Relaxed structures from a DFT study of GaAs (F-43m); in tension along [100]

They can include metastable forms, forms that only their symmetry keeps from distorting, and reference structures, such as a clean host or a free molecule. Many lattices were held, and may come from another functional.

The crystal (GaAs), relaxed in r2SCAN with its tensile strain held at 1% and its other strains free:
{"group": "I-4m2", "cell": {"a": 3.997, "c": 5.727}, "sites": [["As", "2d", 0, 0.5, 0.75], ["Ga", "2a", 0, 0, 0]]}

The crystal (GaAs), relaxed in r2SCAN with its tensile strain held at 2.5% and its other strains free:
{"group": "I-4m2", "cell": {"a": 3.981, "c": 5.812}, "sites": [["As", "2d", 0, 0.5, 0.75], ["Ga", "2a", 0, 0, 0]]}

The crystal (GaAs), relaxed in r2SCAN with its tensile strain held at 5% and its other strains free:
{"group": "I-4m2", "cell": {"a": 3.955, "c": 5.954}, "sites": [["As", "2d", 0, 0.5, 0.75], ["Ga", "2a", 0, 0, 0]]}

The crystal (GaAs), relaxed in r2SCAN with its tensile strain held at 7.5% and its other strains free:
{"group": "I-4m2", "cell": {"a": 3.933, "c": 6.095}, "sites": [["As", "2d", 0, 0.5, 0.75], ["Ga", "2a", 0, 0, 0]]}

The crystal (GaAs), relaxed in r2SCAN with its tensile strain held at 10% and its other strains free:
{"group": "I-4m2", "cell": {"a": 3.914, "c": 6.237}, "sites": [["As", "2d", 0, 0.5, 0.75], ["Ga", "2a", 0, 0, 0]]}

The crystal (GaAs), relaxed in r2SCAN with its tensile strain held at 12.5% and its other strains free:
{"group": "I-4m2", "cell": {"a": 3.897, "c": 6.379}, "sites": [["As", "2d", 0, 0.5, 0.75], ["Ga", "2a", 0, 0, 0]]}

The crystal (GaAs), relaxed in r2SCAN with its tensile strain held at 15% and its other strains free:
{"group": "I-4m2", "cell": {"a": 3.882, "c": 6.521}, "sites": [["As", "2d", 0, 0.5, 0.75], ["Ga", "2a", 0, 0, 0]]}

The crystal (GaAs), relaxed in r2SCAN with its tensile strain held at 17.5% and its other strains free:
{"group": "I-4m2", "cell": {"a": 3.871, "c": 6.662}, "sites": [["As", "2d", 0, 0.5, 0.75], ["Ga", "2a", 0, 0, 0]]}

The crystal (GaAs), relaxed in r2SCAN with its tensile strain held at 20% and its other strains free:
{"group": "I-4m2", "cell": {"a": 3.861, "c": 6.804}, "sites": [["As", "2d", 0, 0.5, 0.75], ["Ga", "2a", 0, 0, 0]]}

The crystal (GaAs), relaxed in r2SCAN with its tensile strain held at 22.5% and its other strains free:
{"group": "I-4m2", "cell": {"a": 3.85, "c": 6.946}, "sites": [["As", "2d", 0, 0.5, 0.75], ["Ga", "2a", 0, 0, 0]]}

The crystal (GaAs), relaxed in r2SCAN with its tensile strain held at 25% and its other strains free:
{"group": "I-4m2", "cell": {"a": 3.839, "c": 7.088}, "sites": [["As", "2d", 0, 0.5, 0.75], ["Ga", "2a", 0, 0, 0]]}

The crystal (GaAs), relaxed in r2SCAN with its tensile strain held at 27.5% and its other strains free:
{"group": "I-4m2", "cell": {"a": 3.824, "c": 7.229}, "sites": [["As", "2d", 0, 0.5, 0.75], ["Ga", "2a", 0, 0, 0]]}

The crystal (GaAs), relaxed in r2SCAN with its tensile strain held at 30% and its other strains free:
{"group": "I-4m2", "cell": {"a": 3.807, "c": 7.371}, "sites": [["As", "2d", 0, 0.5, 0.75], ["Ga", "2a", 0, 0, 0]]}

The crystal (GaAs), relaxed in r2SCAN with its tensile strain held at 35% and its other strains free:
{"group": "I-4m2", "cell": {"a": 3.76, "c": 7.654}, "sites": [["As", "2d", 0, 0.5, 0.75], ["Ga", "2a", 0, 0, 0]]}

The crystal (GaAs), relaxed in r2SCAN with its tensile strain held at 32.5% and its other strains free:
{"group": "I-4m2", "cell": {"a": 3.788, "c": 7.513}, "sites": [["As", "2d", 0, 0.5, 0.75], ["Ga", "2a", 0, 0, 0]]}

The crystal (GaAs), relaxed in PBEsol with its tensile strain held at 1% and its other strains free:
{"group": "I-4m2", "cell": {"a": 3.991, "c": 5.718}, "sites": [["As", "2d", 0, 0.5, 0.75], ["Ga", "2a", 0, 0, 0]]}

The crystal (GaAs), relaxed in PBEsol with its tensile strain held at 2.5% and its other strains free:
{"group": "I-4m2", "cell": {"a": 3.974, "c": 5.803}, "sites": [["As", "2d", 0, 0.5, 0.75], ["Ga", "2a", 0, 0, 0]]}

The crystal (GaAs), relaxed in PBEsol with its tensile strain held at 5% and its other strains free:
{"group": "I-4m2", "cell": {"a": 3.947, "c": 5.945}, "sites": [["As", "2d", 0, 0.5, 0.75], ["Ga", "2a", 0, 0, 0]]}

The crystal (GaAs), relaxed in PBEsol with its tensile strain held at 7.5% and its other strains free:
{"group": "I-4m2", "cell": {"a": 3.924, "c": 6.086}, "sites": [["As", "2d", 0, 0.5, 0.75], ["Ga", "2a", 0, 0, 0]]}

The crystal (GaAs), relaxed in PBEsol with its tensile strain held at 10% and its other strains free:
{"group": "I-4m2", "cell": {"a": 3.903, "c": 6.228}, "sites": [["As", "2d", 0, 0.5, 0.75], ["Ga", "2a", 0, 0, 0]]}

The crystal (GaAs), relaxed in PBEsol with its tensile strain held at 12.5% and its other strains free:
{"group": "I-4m2", "cell": {"a": 3.885, "c": 6.369}, "sites": [["As", "2d", 0, 0.5, 0.75], ["Ga", "2a", 0, 0, 0]]}

The crystal (GaAs), relaxed in PBEsol with its tensile strain held at 15% and its other strains free:
{"group": "I-4m2", "cell": {"a": 3.869, "c": 6.511}, "sites": [["As", "2d", 0, 0.5, 0.75], ["Ga", "2a", 0, 0, 0]]}

The crystal (GaAs), relaxed in PBEsol with its tensile strain held at 17.5% and its other strains free:
{"group": "I-4m2", "cell": {"a": 3.854, "c": 6.652}, "sites": [["As", "2d", 0, 0.5, 0.75], ["Ga", "2a", 0, 0, 0]]}

The crystal (GaAs), relaxed in PBEsol with its tensile strain held at 20% and its other strains free:
{"group": "I-4m2", "cell": {"a": 3.839, "c": 6.794}, "sites": [["As", "2d", 0, 0.5, 0.75], ["Ga", "2a", 0, 0, 0]]}

The crystal (GaAs), relaxed in PBEsol with its tensile strain held at 22.5% and its other strains free:
{"group": "I-4m2", "cell": {"a": 3.822, "c": 6.935}, "sites": [["As", "2d", 0, 0.5, 0.75], ["Ga", "2a", 0, 0, 0]]}

The crystal (GaAs), relaxed in PBEsol with its tensile strain held at 25% and its other strains free:
{"group": "I-4m2", "cell": {"a": 3.802, "c": 7.077}, "sites": [["As", "2d", 0, 0.5, 0.75], ["Ga", "2a", 0, 0, 0]]}

The crystal (GaAs), relaxed in PBEsol with its tensile strain held at 27.5% and its other strains free:
{"group": "I-4m2", "cell": {"a": 3.785, "c": 7.219}, "sites": [["As", "2d", 0, 0.5, 0.75], ["Ga", "2a", 0, 0, 0]]}

The crystal (GaAs), relaxed in PBEsol with its tensile strain held at 30% and its other strains free:
{"group": "I-4m2", "cell": {"a": 3.758, "c": 7.36}, "sites": [["As", "2d", 0, 0.5, 0.75], ["Ga", "2a", 0, 0, 0]]}

The crystal (GaAs), relaxed in PBEsol with its tensile strain held at 32.5% and its other strains free:
{"group": "I-4m2", "cell": {"a": 3.712, "c": 7.502}, "sites": [["As", "2d", 0, 0.5, 0.75], ["Ga", "2a", 0, 0, 0]]}

The crystal (GaAs), relaxed in PBEsol with its tensile strain held at 31.25% and its other strains free:
{"group": "I-4m2", "cell": {"a": 3.734, "c": 7.431}, "sites": [["As", "2d", 0, 0.5, 0.75], ["Ga", "2a", 0, 0, 0]]}

The crystal (GaAs), relaxed in PBEsol with its tensile strain held at 28.85% and its other strains free:
{"group": "I-4m2", "cell": {"a": 3.77, "c": 7.295}, "sites": [["As", "2d", 0, 0.5, 0.75], ["Ga", "2a", 0, 0, 0]]}

The crystal (GaAs), relaxed in RPBE with its tensile strain held at 1% and its other strains free:
{"group": "I-4m2", "cell": {"a": 4.094, "c": 5.863}, "sites": [["As", "2d", 0, 0.5, 0.75], ["Ga", "2a", 0, 0, 0]]}

The crystal (GaAs), relaxed in RPBE with its tensile strain held at 2.5% and its other strains free:
{"group": "I-4m2", "cell": {"a": 4.077, "c": 5.95}, "sites": [["As", "2d", 0, 0.5, 0.75], ["Ga", "2a", 0, 0, 0]]}

The crystal (GaAs), relaxed in RPBE with its tensile strain held at 5% and its other strains free:
{"group": "I-4m2", "cell": {"a": 4.054, "c": 6.096}, "sites": [["As", "2d", 0, 0.5, 0.75], ["Ga", "2a", 0, 0, 0]]}

The crystal (GaAs), relaxed in RPBE with its tensile strain held at 7.5% and its other strains free:
{"group": "I-4m2", "cell": {"a": 4.033, "c": 6.241}, "sites": [["As", "2d", 0, 0.5, 0.75], ["Ga", "2a", 0, 0, 0]]}

The crystal (GaAs), relaxed in RPBE with its tensile strain held at 10% and its other strains free:
{"group": "I-4m2", "cell": {"a": 4.015, "c": 6.386}, "sites": [["As", "2d", 0, 0.5, 0.75], ["Ga", "2a", 0, 0, 0]]}

The crystal (GaAs), relaxed in RPBE with its tensile strain held at 12.5% and its other strains free:
{"group": "I-4m2", "cell": {"a": 4.001, "c": 6.531}, "sites": [["As", "2d", 0, 0.5, 0.75], ["Ga", "2a", 0, 0, 0]]}

The crystal (GaAs), relaxed in RPBE with its tensile strain held at 15% and its other strains free:
{"group": "I-4m2", "cell": {"a": 3.987, "c": 6.676}, "sites": [["As", "2d", 0, 0.5, 0.75], ["Ga", "2a", 0, 0, 0]]}

The crystal (GaAs), relaxed in RPBE with its tensile strain held at 17.5% and its other strains free:
{"group": "I-4m2", "cell": {"a": 3.976, "c": 6.821}, "sites": [["As", "2d", 0, 0.5, 0.75], ["Ga", "2a", 0, 0, 0]]}

The crystal (GaAs), relaxed in RPBE with its tensile strain held at 20% and its other strains free:
{"group": "I-4m2", "cell": {"a": 3.965, "c": 6.966}, "sites": [["As", "2d", 0, 0.5, 0.75], ["Ga", "2a", 0, 0, 0]]}

The crystal (GaAs), relaxed in RPBE with its tensile strain held at 22.5% and its other strains free:
{"group": "I-4m2", "cell": {"a": 3.956, "c": 7.111}, "sites": [["As", "2d", 0, 0.5, 0.75], ["Ga", "2a", 0, 0, 0]]}

The crystal (GaAs), relaxed in RPBE with its tensile strain held at 25% and its other strains free:
{"group": "I-4m2", "cell": {"a": 3.941, "c": 7.257}, "sites": [["As", "2d", 0, 0.5, 0.75], ["Ga", "2a", 0, 0, 0]]}

The crystal (GaAs), relaxed in RPBE with its tensile strain held at 27.5% and its other strains free:
{"group": "I-4m2", "cell": {"a": 3.923, "c": 7.402}, "sites": [["As", "2d", 0, 0.5, 0.75], ["Ga", "2a", 0, 0, 0]]}

The crystal (GaAs), relaxed in RPBE with its tensile strain held at 32.5% and its other strains free:
{"group": "I-4m2", "cell": {"a": 3.887, "c": 7.692}, "sites": [["As", "2d", 0, 0.5, 0.75], ["Ga", "2a", 0, 0, 0]]}

The crystal (GaAs), relaxed in RPBE with its tensile strain held at 35% and its other strains free:
{"group": "I-4m2", "cell": {"a": 3.841, "c": 7.837}, "sites": [["As", "2d", 0, 0.5, 0.75], ["Ga", "2a", 0, 0, 0]]}

The crystal (GaAs), relaxed in RPBE with its tensile strain held at 30% and its other strains free:
{"group": "I-4m2", "cell": {"a": 3.91, "c": 7.547}, "sites": [["As", "2d", 0, 0.5, 0.75], ["Ga", "2a", 0, 0, 0]]}
